Relaxed structures from a DFT study of Cr on Ga's site in GaAl7N8 (Cm)

They can include metastable forms and reference structures, such as a clean host or a free molecule. Learned potentials proposed many of the starting structures, and made any amorphous part.

A periodic cell (Al28CrGa3N32, charge +3), relaxed in r2SCAN:
64
Lattice="-5.0094 -6.2314 -5.3961 5.0094 -6.2314 5.3961 -5.0098 -6.2314 5.3975" pbc="T T T"
Al -5.03 -7.771 -2.634
N -4.39 -9.334 -1.854
Al -2.498 -9.337 -1.811
N -4.408 -6.23 -1.796
Al -2.502 -6.229 -1.8
Al -2.498 -3.122 -1.81
N -6.886 -12.461 0.001
N -6.975 -9.355 0.002
Ga -5.007 -9.343 -0.006
N -1.9 -9.338 -0.006
N -1.95 -6.23 -0.005
Ga -0.006 -6.231 -0.001
N -1.9 -3.121 -0.005
N 0.557 -11.007 0.834
N 0.558 -1.453 0.833
Al -7.429 -10.917 0.897
N -4.365 -10.94 0.906
Al -2.498 -10.831 0.939
Al -2.503 -7.773 0.906
N 0.613 -7.837 0.928
N -4.398 -7.749 0.937
Al -2.503 -4.687 0.906
N 0.613 -4.624 0.928
N -6.918 -14.013 2.685
Al -5.002 -14 2.692
N -1.892 -14.021 2.7
N -6.917 -10.908 2.686
Al -5.001 -10.922 2.692
N -1.892 -10.902 2.7
Al -5.033 -7.854 2.681
N -1.912 -7.783 2.708
Al 0.002 -7.793 2.702
N -1.913 -4.677 2.708
Al 0.002 -4.666 2.701
Al -0.021 -10.92 2.763
N 0.62 -9.357 3.542
Al 2.498 -6.23 3.512
N -4.411 -15.567 3.59
Al -2.509 -15.581 3.595
N -4.39 -12.462 3.561
Al -2.502 -12.461 3.605
N -4.411 -9.355 3.591
Al -2.509 -9.342 3.594
Al -2.405 -6.23 3.607
N 0.619 -6.229 3.599
N -4.441 -6.23 3.721
Al -5.03 -15.522 5.351
N -1.907 -12.461 5.399
Al -0.005 -12.461 5.41
Al -5.031 -9.402 5.351
N -1.966 -9.336 5.398
Ga 0.002 -9.348 5.39
Cr -4.999 -6.229 5.393
Al 0.031 -6.23 5.39
N 3.258 -6.229 5.393
Al -2.504 -14.016 6.293
Al -2.504 -10.907 6.292
N 0.611 -10.942 6.333
Al 2.512 -7.859 6.335
Al -2.42 -7.774 6.293
N 0.644 -7.75 6.303
N -1.894 -14.02 8.1
N -1.894 -10.902 8.1
Al -0.024 -10.838 8.077

A periodic cell (Al28CrGa3N32, charge +1, atomic moments summing to 1.8 μB), relaxed in r2SCAN:
64
Lattice="-5.0094 -6.2314 -5.3961 5.0094 -6.2314 5.3961 -5.0098 -6.2314 5.3975" pbc="T T T"
Al -5.024 -7.794 -2.675
N -4.39 -9.353 -1.848
Al -2.496 -9.353 -1.808
N -4.421 -6.241 -1.8
Al -2.514 -6.242 -1.807
Al -2.496 -3.13 -1.809
N -6.975 -9.361 -0.002
Ga -5.014 -9.355 -0.005
N -1.91 -9.351 -0.003
Al -5.014 -6.241 0.004
N -1.961 -6.24 -0.007
Ga -0.011 -6.239 -0.006
N -1.911 -3.131 -0.004
N -4.387 -10.95 0.91
Al -7.494 -10.919 0.9
Al -2.496 -10.894 0.911
N 0.585 -10.927 0.89
N -4.403 -7.764 0.927
Al -2.509 -7.795 0.901
N 0.606 -7.836 0.921
Al -2.509 -4.686 0.902
N 0.607 -4.643 0.92
N 0.587 -1.557 0.891
N -6.916 -14.026 2.691
Al -5.008 -14.022 2.694
N -1.903 -14.036 2.702
N -6.916 -10.92 2.689
Al -5.008 -10.924 2.693
N -1.903 -10.911 2.701
Al -0.015 -10.92 2.721
Al -5.025 -7.823 2.694
N -1.908 -7.799 2.7
Al -0.001 -7.801 2.7
N -1.907 -4.684 2.7
Al -0.001 -4.681 2.699
N 0.619 -9.361 3.548
N -4.423 -15.583 3.59
Al -2.518 -15.59 3.59
N -4.391 -12.472 3.556
Al -2.498 -12.473 3.598
N -4.421 -9.363 3.589
Al -2.517 -9.356 3.59
N -4.41 -6.241 3.606
Al -2.469 -6.241 3.594
N 0.602 -6.241 3.596
Al 2.504 -6.242 3.567
Al -5.024 -15.567 5.376
N -1.911 -12.472 5.398
Al -5.024 -9.377 5.374
N -1.965 -9.352 5.394
Ga -0.004 -9.355 5.391
Cr -4.988 -6.243 5.392
N -1.907 -6.24 5.395
Al 0.005 -6.242 5.391
N 3.131 -6.241 5.392
Al -2.51 -14.028 6.296
Al -2.509 -10.917 6.296
N 0.606 -10.949 6.321
Al -2.482 -7.794 6.296
N 0.624 -7.763 6.308
Al 2.514 -7.82 6.308
N -1.904 -14.031 8.093
N -1.904 -10.915 8.094
Al -0.015 -10.892 8.089

A periodic cell (Al28CrGa3N32, charge -1, atomic moments summing to 3.2 μB), relaxed in r2SCAN:
64
Lattice="-5.0094 -6.2314 -5.3961 5.0094 -6.2314 5.3961 -5.0098 -6.2314 5.3975" pbc="T T T"
Al -4.997 -7.795 -2.699
N -4.378 -9.359 -1.825
Al -2.485 -9.35 -1.801
N -4.412 -6.23 -1.794
Al -2.511 -6.23 -1.804
Al -2.486 -3.11 -1.799
N -6.929 -12.46 0.002
Al -5.003 -12.46 0.001
Ga -5.011 -9.354 -0.004
N -6.959 -9.342 -0.006
N -1.901 -9.341 0.001
Al -4.996 -6.23 0.005
N -1.959 -6.228 -0.001
N -1.9 -3.115 0.002
Al -7.517 -10.892 0.919
N -4.4 -10.935 0.928
Al -2.494 -10.905 0.899
N -4.395 -7.771 0.902
Al -2.503 -7.794 0.902
N 0.615 -7.804 0.911
Al -2.504 -4.664 0.903
N 0.615 -4.657 0.912
N 0.647 -10.774 0.992
N 0.647 -1.679 0.979
N -6.895 -14.015 2.711
Al -4.999 -14.019 2.705
N -1.895 -14.024 2.704
N -6.895 -10.907 2.714
Al -4.998 -10.907 2.705
N -1.897 -10.898 2.705
Al 0.009 -10.895 2.706
Al -5.002 -7.787 2.692
N -1.884 -7.801 2.692
Al 0.013 -7.794 2.693
N -1.885 -4.662 2.694
Al 0.012 -4.669 2.693
N -4.344 -6.239 3.425
N -4.409 -15.575 3.59
Al -2.508 -15.578 3.59
N -4.377 -12.463 3.558
Al -2.481 -12.462 3.592
N -4.412 -9.351 3.591
Al -2.51 -9.344 3.59
N 0.631 -9.333 3.576
Al -2.488 -6.233 3.573
N 0.586 -6.231 3.588
Al 2.502 -6.229 3.593
Al -4.998 -15.588 5.401
Ga -5.015 -12.462 5.391
N -1.896 -12.462 5.396
Al -4.996 -9.337 5.402
N -1.95 -9.348 5.389
Ga -0.002 -9.338 5.397
N 2.99 -6.227 5.388
Al -2.504 -14.016 6.295
Al -2.503 -10.906 6.294
N 0.614 -10.923 6.302
Al -2.514 -7.798 6.311
N 0.61 -7.755 6.324
Al 2.517 -7.782 6.296
N -1.9 -14.018 8.087
N -1.901 -10.905 8.086
Al 0.007 -10.913 8.097
Cr -0.001 -12.435 10.762

A periodic cell (Al28CrGa3N32, charge -3, atomic moments summing to 3.2 μB), relaxed in r2SCAN:
64
Lattice="-5.0094 -6.2314 -5.3961 5.0094 -6.2314 5.3961 -5.0098 -6.2314 5.3975" pbc="T T T"
Al -4.98 -7.786 -2.691
Al -7.511 -9.358 -1.816
N -4.374 -9.348 -1.791
Al -2.486 -9.346 -1.791
N -4.412 -6.232 -1.756
Al -2.512 -6.238 -1.791
Al -2.492 -3.114 -1.806
N -6.836 -12.462 0.005
N -2.239 -12.422 0.019
N -6.968 -9.35 -0.021
Ga -5.023 -9.325 0.037
N -1.913 -9.332 0.016
Al -5.009 -6.242 0.049
N -1.969 -6.243 0.013
Ga -0.01 -6.193 -0.008
N -1.972 -3.162 0.009
Al -7.531 -10.926 0.893
N -4.424 -10.911 0.936
Al -2.525 -10.882 0.919
Al -2.537 -7.792 0.94
N 0.595 -7.804 0.873
Al -2.52 -4.687 0.923
N 0.594 -4.587 0.867
N 0.655 -10.814 0.957
N -4.429 -7.76 0.985
N 0.752 -1.673 1.063
N -6.866 -14.014 2.737
Al -4.986 -14.026 2.708
N -1.886 -14.03 2.702
N -6.9 -10.923 2.712
Al -5.001 -10.917 2.701
N -1.868 -10.911 2.7
Al 0.029 -10.924 2.666
N -1.848 -7.811 2.697
Al 0.037 -7.797 2.669
N -1.844 -4.644 2.685
Al 0.037 -4.636 2.661
Al -5.055 -7.756 2.933
N -4.209 -6.168 3.389
N 0.587 -6.22 3.541
N -4.402 -15.57 3.591
N -4.37 -12.472 3.551
Al -2.476 -12.461 3.578
N -4.339 -9.426 3.55
Al -2.48 -9.357 3.585
N 0.628 -9.348 3.554
Al -2.418 -6.222 3.591
Al 2.521 -6.245 3.599
Cr 4.841 -6.399 5.242
Al -5.052 -9.12 5.305
Al -5.002 -15.624 5.399
N -1.913 -12.454 5.388
Ga 0.015 -9.353 5.385
N -1.921 -9.344 5.382
Al 0.096 -6.226 5.385
Al -2.527 -14.025 6.266
Al -2.53 -10.878 6.28
N 0.596 -10.927 6.315
Al -2.462 -7.779 6.314
N 0.607 -7.782 6.331
Al 2.528 -7.787 6.273
N -1.973 -14.034 8.036
N -1.908 -10.897 8.077
Al 0.013 -10.92 8.12

A periodic cell (Al28CrGa3N32, charge -2, atomic moments summing to 3.7 μB), relaxed in r2SCAN:
64
Lattice="-5.0094 -6.2314 -5.3961 5.0094 -6.2314 5.3961 -5.0098 -6.2314 5.3975" pbc="T T T"
Al -4.993 -7.78 -2.719
Al -7.515 -9.348 -1.806
N -4.378 -9.35 -1.825
Al -2.487 -9.347 -1.801
N -4.409 -6.23 -1.781
Al -2.51 -6.229 -1.8
Al -2.486 -3.112 -1.8
N -6.86 -12.461 0.002
N -6.951 -9.342 -0.012
Ga -5.011 -9.344 -0.002
N -1.907 -9.338 0.005
Al -4.995 -6.23 0.016
N -1.957 -6.23 0.005
N -1.907 -3.121 0.006
Al -7.506 -10.912 0.905
N -4.413 -10.911 0.94
Al -2.508 -10.905 0.901
N -4.399 -7.767 0.917
Al -2.508 -7.792 0.911
N 0.613 -7.812 0.897
Al -2.508 -4.667 0.912
N 0.613 -4.648 0.897
N 0.693 -10.764 0.994
N 0.692 -1.695 0.994
N -6.889 -14.011 2.721
Al -5 -14.022 2.709
N -1.895 -14.027 2.706
N -6.888 -10.911 2.721
Al -5 -10.9 2.709
N -1.895 -10.896 2.705
Al 0.017 -10.911 2.677
Al -4.999 -7.764 2.73
N -1.873 -7.808 2.692
Al 0.015 -7.803 2.682
N -1.873 -4.651 2.691
Al 0.016 -4.657 2.681
N -4.285 -6.23 3.404
N -4.404 -15.571 3.591
N -4.373 -12.461 3.556
Al -2.476 -12.461 3.586
N -4.404 -9.352 3.591
Al -2.505 -9.343 3.59
N 0.632 -9.341 3.572
Al -2.467 -6.229 3.592
N 0.573 -6.23 3.553
Al 2.49 -6.23 3.59
Al -4.997 -15.623 5.4
Ga -5.012 -12.461 5.391
N -1.898 -12.461 5.395
Al -4.997 -9.3 5.4
N -1.942 -9.349 5.384
Ga -0.002 -9.348 5.395
Al 0.071 -6.23 5.393
N 2.799 -6.23 5.391
Cr 4.889 -6.229 5.358
Al -2.507 -14.025 6.29
Al -2.506 -10.898 6.29
N 0.61 -10.924 6.313
Al -2.497 -7.779 6.302
N 0.596 -7.781 6.336
Al 2.501 -7.786 6.298
N -1.906 -14.02 8.08
N -1.906 -10.903 8.08
Al 0.01 -10.927 8.126

A periodic cell (Al28CrGa3N32, atomic moments summing to 2.6 μB), relaxed in r2SCAN:
64
Lattice="-5.0094 -6.2314 -5.3961 5.0094 -6.2314 5.3961 -5.0098 -6.2314 5.3975" pbc="T T T"
Al -5.019 -7.799 -2.681
N -4.388 -9.362 -1.836
Al -2.493 -9.358 -1.804
N -4.42 -6.241 -1.797
Al -2.517 -6.241 -1.806
Al -2.494 -3.125 -1.804
N -6.976 -9.361 -0.002
Ga -5.018 -9.367 -0.007
N -1.906 -9.358 -0.001
Al -0.002 -9.352 -0.003
Al -5.007 -6.241 0
N -1.962 -6.241 -0.005
Ga -0.011 -6.24 -0.004
N -1.906 -3.123 -0.001
Al -0.003 -3.13 -0.002
N -4.397 -10.952 0.92
Al -7.519 -10.913 0.913
Al -2.495 -10.914 0.907
N -4.4 -7.778 0.9
Al -2.507 -7.804 0.898
N 0.609 -7.827 0.918
Al -2.507 -4.678 0.898
N 0.61 -4.654 0.919
N 0.602 -10.87 0.953
N 0.602 -1.611 0.952
N -6.909 -14.026 2.701
Al -5.007 -14.027 2.702
N -1.908 -14.035 2.707
N -6.909 -10.919 2.701
Al -5.007 -10.919 2.701
N -1.908 -10.91 2.707
Al -0.009 -10.914 2.716
Al -5.018 -7.808 2.673
N -1.899 -7.806 2.693
Al 0.003 -7.801 2.699
N -1.899 -4.677 2.693
Al 0.003 -4.681 2.699
N -4.389 -6.242 3.473
N -4.424 -15.592 3.591
Al -2.519 -15.593 3.59
N -4.389 -12.472 3.56
Al -2.495 -12.473 3.598
N -4.424 -9.354 3.592
Al -2.519 -9.353 3.591
N 0.621 -9.351 3.561
Al -2.492 -6.242 3.569
N 0.595 -6.241 3.597
Al 2.507 -6.242 3.587
N -1.906 -12.473 5.399
N -1.966 -9.352 5.394
Ga -0.008 -9.346 5.39
Cr -4.959 -6.24 5.368
N -1.933 -6.241 5.391
Al -0.008 -6.241 5.394
N 3.081 -6.241 5.391
Al -2.508 -14.028 6.296
Al -2.508 -10.917 6.297
N 0.609 -10.936 6.297
Al -2.51 -7.801 6.309
N 0.613 -7.76 6.317
Al 2.515 -7.799 6.303
N -1.906 -14.03 8.088
N -1.906 -10.915 8.089
Al -0.008 -10.907 8.069

A periodic cell (Al28CrGa3N32, charge +2, atomic moments summing to 0.9 μB), relaxed in r2SCAN:
64
Lattice="-5.0094 -6.2314 -5.3961 5.0094 -6.2314 5.3961 -5.0098 -6.2314 5.3975" pbc="T T T"
Al -5.019 -7.776 -2.659
N -4.385 -9.335 -1.854
Al -2.492 -9.341 -1.809
N -4.409 -6.232 -1.799
Al -2.504 -6.23 -1.801
Al -2.497 -3.118 -1.807
Cr -9.998 -12.458 0.005
N -6.897 -12.459 0.004
N -1.805 -12.458 0
N -6.975 -9.354 0.003
Ga -5.008 -9.345 -0.007
N -1.902 -9.339 -0.004
Al -5.01 -6.232 0.009
N -1.951 -6.23 -0.006
Ga -0.003 -6.23 -0.002
N -1.905 -3.119 -0.004
N 0.572 -1.504 0.842
N 0.556 -10.953 0.855
Al -7.463 -10.914 0.9
N -4.371 -10.94 0.908
Al -2.493 -10.857 0.929
N -4.398 -7.753 0.932
Al -2.503 -7.779 0.906
N 0.612 -7.832 0.925
Al -2.502 -4.681 0.905
N 0.614 -4.628 0.923
N -6.912 -14.014 2.691
Al -4.999 -14.006 2.69
N -1.889 -14.023 2.704
N -6.918 -10.907 2.688
Al -5.004 -10.917 2.691
N -1.894 -10.899 2.703
Al -0.014 -10.917 2.748
Al -5.03 -7.83 2.688
N -1.906 -7.783 2.705
Al 0.004 -7.789 2.702
N -1.903 -4.674 2.703
Al 0.006 -4.668 2.7
N 0.62 -9.354 3.546
Al 2.51 -6.227 3.546
N -4.412 -15.57 3.585
Al -2.508 -15.581 3.593
N -4.387 -12.46 3.558
Al -2.496 -12.462 3.603
N -4.416 -9.353 3.588
Al -2.511 -9.34 3.593
Al -2.434 -6.227 3.604
N 0.617 -6.229 3.6
N -4.404 -6.24 3.674
Al -5.024 -15.536 5.357
N -1.905 -12.462 5.399
Al -5.028 -9.385 5.361
N -1.964 -9.336 5.398
Ga 0.003 -9.348 5.395
Al 0.021 -6.23 5.391
Al -2.504 -14.015 6.297
Al -2.502 -10.907 6.296
N 0.612 -10.944 6.331
Al -2.445 -7.776 6.298
N 0.643 -7.75 6.303
Al 2.522 -7.83 6.327
N -1.899 -14.018 8.098
N -1.893 -10.903 8.096
Al -0.014 -10.868 8.089

A periodic cell (Al56CrGa7N64, charge +3), relaxed in r2SCAN:
128
Lattice="-10.0192 -6.2314 0.0014 10.0192 -6.2314 -0.0014 -0.0004 -6.2314 10.7936" pbc="T T T"
N 3.042 -9.35 0.001
Cr -9.988 -6.232 0.002
N -6.882 -6.232 0.003
N 3.111 -6.232 0.003
Al 5.006 -6.231 -0.001
N 3.042 -3.114 0.002
N 0.572 -11.015 0.843
N 0.572 -1.449 0.844
Al 2.614 -10.916 0.903
Al -2.496 -10.838 0.945
Al 7.523 -7.857 0.944
Al -7.406 -7.779 0.905
N -4.396 -7.767 0.925
Al -2.502 -7.781 0.917
N 0.617 -7.837 0.924
Al 2.512 -7.78 0.913
N 5.66 -7.741 0.913
N -4.397 -4.696 0.925
Al -2.502 -4.682 0.917
Al 2.512 -4.683 0.913
N 5.66 -4.721 0.912
N 0.616 -4.626 0.925
Al -4.999 -10.911 2.707
N -1.88 -10.904 2.701
N 3.104 -10.911 2.695
N -6.915 -7.784 2.697
Al -4.994 -7.789 2.711
N -1.894 -7.795 2.701
Al 0.002 -7.785 2.705
N 3.125 -7.785 2.693
Al 5.02 -7.783 2.705
N 8.139 -7.79 2.7
Al -4.994 -4.674 2.711
N -1.895 -4.669 2.701
Al 0.001 -4.678 2.706
N 3.125 -4.678 2.693
Al -0.009 -14.012 2.773
Al -0.009 -10.914 2.773
N 0.639 -9.352 3.541
N 0.639 -3.112 3.541
Al -2.494 -12.463 3.614
N 0.609 -12.463 3.6
Al 2.517 -12.463 3.608
Al -7.479 -9.357 3.599
N -4.411 -9.35 3.596
Al 7.506 -9.36 3.603
Al -2.513 -9.334 3.605
Al 2.541 -9.338 3.598
N 5.608 -9.344 3.594
N -4.383 -6.231 3.562
Al -2.485 -6.232 3.601
N 0.602 -6.232 3.596
Al 2.51 -6.232 3.591
N 5.646 -6.231 3.558
Ga -5.007 -12.462 5.396
N -1.889 -12.463 5.398
Al 0.014 -12.463 5.418
N 3.063 -12.463 5.397
Ga -10.012 -9.345 5.398
N -6.907 -9.347 5.399
Al -4.999 -9.348 5.401
N -1.941 -9.349 5.395
Ga 0.007 -9.35 5.396
N 3.113 -9.347 5.398
Al 5.02 -9.346 5.399
N 8.078 -9.345 5.394
Ga -5.004 -6.231 5.402
N -1.894 -6.232 5.401
Al 0.008 -6.232 5.392
N 3.06 -6.232 5.391
Al -2.498 -14.016 6.302
N 0.627 -13.993 6.319
Al 2.524 -14.023 6.303
Al -7.495 -10.904 6.294
N -4.39 -10.872 6.32
Al -2.498 -10.91 6.302
N 0.627 -10.932 6.319
Al 2.524 -10.903 6.303
N 5.634 -10.872 6.323
Al 7.519 -10.907 6.284
N -4.385 -7.821 6.324
Al -2.5 -7.788 6.286
Al 2.524 -7.79 6.293
N 5.629 -7.821 6.318
N 0.626 -7.745 6.334
N 0.626 -4.718 6.334
Al -0.012 -17.071 8.073
Al -4.997 -14.024 8.09
N -1.891 -14.019 8.099
Al 0.006 -14.003 8.088
N 3.125 -14.02 8.101
N -6.919 -10.903 8.104
Al -4.997 -10.902 8.09
N -1.891 -10.907 8.099
Al 0.006 -10.922 8.087
N 3.124 -10.907 8.101
Al 5.019 -10.903 8.095
N 8.135 -10.905 8.101
Al -0.012 -7.855 8.072
Al -5 -7.791 8.096
N -1.884 -7.789 8.102
N 3.1 -7.791 8.103
Al 7.51 -12.463 8.912
Al -2.5 -15.565 8.986
N 0.606 -15.575 8.993
Al 2.513 -15.565 8.983
Al -7.392 -12.463 9.002
N -4.42 -12.463 8.989
Al -2.51 -12.463 8.983
N 0.63 -12.463 8.963
Al 2.526 -12.463 8.993
N 5.64 -12.463 9.011
Al -2.5 -9.36 8.986
N 0.605 -9.351 8.993
Al 2.513 -9.361 8.984
N -4.386 -9.347 8.96
N 5.633 -9.347 8.959
N 0.578 -6.231 9.119
Al -0.012 -15.524 10.749
Al -0.012 -9.402 10.749
N -1.891 -15.58 10.793
Al -4.955 -12.463 10.793
N -1.959 -12.463 10.791
Ga -0.006 -12.463 10.788
N 8.287 -12.463 10.791
Ga 5.017 -9.354 10.787
Ga -5.002 -9.34 10.788
N -1.891 -9.346 10.792

A periodic cell (Al56CrGa7N64, charge +1, atomic moments summing to 1.8 μB), relaxed in r2SCAN:
128
Lattice="-10.0192 -6.2314 0.0014 10.0192 -6.2314 -0.0014 -0.0004 -6.2314 10.7936" pbc="T T T"
N -1.898 -9.347 0.002
N 3.05 -9.348 0.002
Ga 5.014 -9.342 -0.001
N -6.913 -6.232 0.003
Al -4.992 -6.231 0.001
N -1.96 -6.232 0
N 3.111 -6.232 0.004
Al 5.013 -6.231 0.001
N 8.17 -6.232 -0.002
N -1.898 -3.118 0.002
N 3.05 -3.116 0.002
Ga 5.014 -3.12 -0.002
Al -2.484 -10.888 0.916
N 0.601 -10.921 0.896
Al 2.541 -10.909 0.907
Al -7.478 -7.786 0.909
N -4.399 -7.759 0.925
Al -2.503 -7.79 0.911
N 0.615 -7.828 0.923
Al 2.509 -7.784 0.91
Al 7.535 -7.807 0.914
N 5.647 -7.748 0.918
N -4.399 -4.703 0.924
Al -2.504 -4.674 0.911
Al 2.509 -4.68 0.91
N 5.647 -4.715 0.918
N 0.615 -4.634 0.923
N 0.601 -1.542 0.896
Al -0.004 -14.017 2.726
Al -4.999 -10.909 2.702
N -1.892 -10.901 2.704
Al -0.004 -10.909 2.726
N 3.106 -10.91 2.698
N -6.913 -7.785 2.7
Al -5.006 -7.788 2.705
N -1.898 -7.793 2.703
Al 0 -7.79 2.701
N 3.12 -7.785 2.697
Al 5.02 -7.785 2.701
N 8.127 -7.794 2.702
Al -5.006 -4.675 2.705
N -1.898 -4.67 2.702
Al 0 -4.674 2.702
N 3.12 -4.679 2.697
Al -2.49 -12.463 3.604
N 0.595 -12.463 3.601
Al 2.5 -12.463 3.599
Al -7.491 -9.352 3.597
N 0.63 -9.35 3.552
Al 7.503 -9.352 3.595
N -4.418 -9.348 3.598
Al -2.516 -9.343 3.597
Al 2.529 -9.343 3.596
N 5.601 -9.347 3.597
N -4.389 -6.232 3.562
Al -2.492 -6.232 3.598
N 0.593 -6.232 3.596
Al 2.5 -6.232 3.591
N 5.639 -6.231 3.561
N 0.629 -3.114 3.551
N -1.903 -12.463 5.4
Al 0.003 -12.462 5.407
N 3.051 -12.463 5.395
Ga 5.005 -12.462 5.398
N -6.915 -9.349 5.4
Al -5.007 -9.347 5.4
N -1.956 -9.347 5.395
Ga -0.004 -9.349 5.396
N 3.104 -9.346 5.398
Al 5.012 -9.346 5.399
N 8.063 -9.348 5.393
Ga 10.016 -9.345 5.395
N -1.903 -6.232 5.399
Al 0.002 -6.232 5.396
N 3.052 -6.232 5.393
Ga 5.006 -6.231 5.396
Al -2.503 -14.018 6.304
N 0.617 -13.989 6.322
Al 2.512 -14.024 6.305
Al -7.509 -10.903 6.301
N -4.397 -10.872 6.322
Al -2.503 -10.908 6.304
N 0.617 -10.936 6.321
Al 2.512 -10.902 6.305
N 5.624 -10.872 6.321
Al 7.514 -10.908 6.297
N -4.396 -7.821 6.322
Al -2.505 -7.786 6.298
N 0.615 -7.752 6.327
Al 2.51 -7.791 6.3
N 5.622 -7.821 6.32
N 0.615 -4.711 6.326
Al -0.006 -17.114 8.091
N -1.899 -14.019 8.099
Al 0 -14.013 8.097
N 3.117 -14.022 8.101
N -6.915 -10.903 8.101
Al -5.007 -10.903 8.098
N -1.899 -10.908 8.099
Al 0 -10.913 8.096
N 3.117 -10.904 8.101
Al 5.017 -10.904 8.099
N 8.125 -10.907 8.097
Al -5.002 -7.79 8.1
N -1.895 -7.788 8.098
Al -0.006 -7.812 8.091
N 3.105 -7.792 8.1
Al 5.013 -7.791 8.096
Al -2.493 -15.574 8.992
N 0.597 -15.577 8.994
Al 2.503 -15.573 8.989
Al -7.466 -12.463 8.995
N -4.421 -12.463 8.995
Al -2.513 -12.463 8.989
N 0.627 -12.463 8.959
Al 2.523 -12.463 8.995
N 5.624 -12.463 9.004
Al 7.521 -12.463 8.974
Al -2.493 -9.352 8.992
Al 2.503 -9.352 8.989
N -4.386 -9.348 8.96
N 0.597 -9.349 8.994
N 5.633 -9.346 8.958
N 0.61 -6.231 9.011
Al -0.003 -15.56 10.779
Cr -9.976 -12.464 10.793
Ga -0.006 -12.463 10.791
Al -0.003 -9.365 10.779

A periodic cell (Al56CrGa7N64, charge -1, atomic moments summing to 3.2 μB), relaxed in r2SCAN:
128
Lattice="-10.0192 -6.2314 0.0014 10.0192 -6.2314 -0.0014 -0.0004 -6.2314 10.7936" pbc="T T T"
Al 0.005 -9.358 0.008
N -1.911 -9.338 0.003
Ga 5.007 -9.344 -0.001
N -6.944 -6.23 0.003
Al -5.029 -6.23 0.003
Ga -0.006 -6.231 -0.001
N 3.115 -6.232 0
Al 5.031 -6.23 0.001
N -1.909 -3.123 0.003
Al 0.008 -3.106 0.008
Ga 5.006 -3.116 -0.002
Al -2.493 -10.907 0.903
Al 2.491 -10.892 0.92
Al -7.532 -7.802 0.918
N -4.402 -7.751 0.924
Al -2.506 -7.791 0.905
N 0.61 -7.807 0.918
Al 2.502 -7.786 0.902
N 5.623 -7.762 0.927
Al 7.53 -7.784 0.901
N -4.402 -4.709 0.923
Al -2.505 -4.67 0.904
N 0.611 -4.656 0.919
Al 2.503 -4.677 0.902
N 5.62 -4.697 0.928
N 0.641 -10.777 0.989
N 0.641 -1.682 0.981
N -1.905 -10.9 2.709
Al 0.003 -10.903 2.701
N 3.123 -10.91 2.711
N -6.898 -7.785 2.711
Al -5.007 -7.786 2.705
N -1.901 -7.794 2.7
Al 0.004 -7.796 2.698
N 3.106 -7.788 2.702
Al 5.008 -7.789 2.699
N 8.116 -7.794 2.706
Al -5.005 -4.676 2.705
N -1.901 -4.668 2.699
Al 0.004 -4.667 2.699
N 3.105 -4.675 2.702
Al 5.008 -4.673 2.699
Al 0.005 -1.559 2.695
Al -2.489 -12.463 3.594
N 0.595 -12.463 3.61
Al 2.494 -12.463 3.593
Al 2.512 -9.351 3.599
Al -7.508 -9.343 3.6
N -4.418 -9.346 3.599
Al -2.513 -9.35 3.594
N 0.619 -9.343 3.579
N 5.602 -9.346 3.597
Al 7.507 -9.343 3.592
N -4.375 -6.231 3.562
Al -2.479 -6.231 3.598
N 0.588 -6.232 3.598
Al 2.49 -6.231 3.593
N 5.628 -6.231 3.561
N 0.619 -3.12 3.578
N -1.904 -12.463 5.4
Al 0.005 -12.463 5.399
N 3.055 -12.463 5.397
N -1.964 -9.35 5.396
N 3.109 -9.35 5.4
N -6.911 -9.345 5.402
Al -5.006 -9.347 5.398
Ga -0.007 -9.348 5.398
Al 5.014 -9.346 5.396
N 8.056 -9.344 5.395
Ga 10.012 -9.346 5.396
Ga -5.012 -6.231 5.395
N -1.904 -6.232 5.401
Al 0.007 -6.231 5.405
N 3.046 -6.232 5.397
Ga 5.001 -6.231 5.396
Al -2.503 -14.016 6.304
N 0.611 -13.986 6.323
Al 2.505 -14.023 6.304
Al -7.521 -10.898 6.307
N -4.396 -10.873 6.321
Al -2.503 -10.909 6.303
N 0.612 -10.94 6.322
Al 2.505 -10.903 6.304
N 5.622 -10.871 6.317
Al 7.518 -10.906 6.303
N -4.397 -7.821 6.319
Al -2.502 -7.788 6.305
N 0.609 -7.771 6.308
Al 2.499 -7.797 6.305
N 5.624 -7.82 6.319
N 0.609 -4.693 6.31
N -1.9 -14.014 8.098
Al 0.003 -14.019 8.101
N 3.112 -14.026 8.096
N -6.899 -10.895 8.095
Al -5.008 -10.9 8.099
N -1.9 -10.913 8.098
Al 0.004 -10.908 8.1
N 3.112 -10.901 8.096
Al 5.012 -10.904 8.097
N 8.114 -10.905 8.09
Al -5.007 -7.79 8.099
N -1.905 -7.791 8.092
Al 0.002 -7.784 8.1
N 3.122 -7.802 8.092
Al 5.013 -7.794 8.098
Al 0.002 -4.684 8.104
N 0.657 -6.237 8.834
Al -2.484 -15.582 8.996
N 0.593 -15.571 8.991
Al 2.493 -15.581 8.991
Al -7.512 -12.465 8.973
N -4.424 -12.463 8.997
Al -2.519 -12.463 8.993
N 0.626 -12.464 8.956
Al 2.525 -12.463 8.993
N 5.596 -12.463 8.984
Al 7.513 -12.462 8.993
N 0.593 -9.357 8.989
N -4.381 -9.347 8.957
Al -2.483 -9.345 8.996
Al 2.494 -9.347 8.991
N 5.639 -9.348 8.955
Cr 0 -18.677 10.771
N 3.06 -15.574 10.788
N -1.963 -12.462 10.789
N 8.002 -12.46 10.787
N 3.06 -9.352 10.787
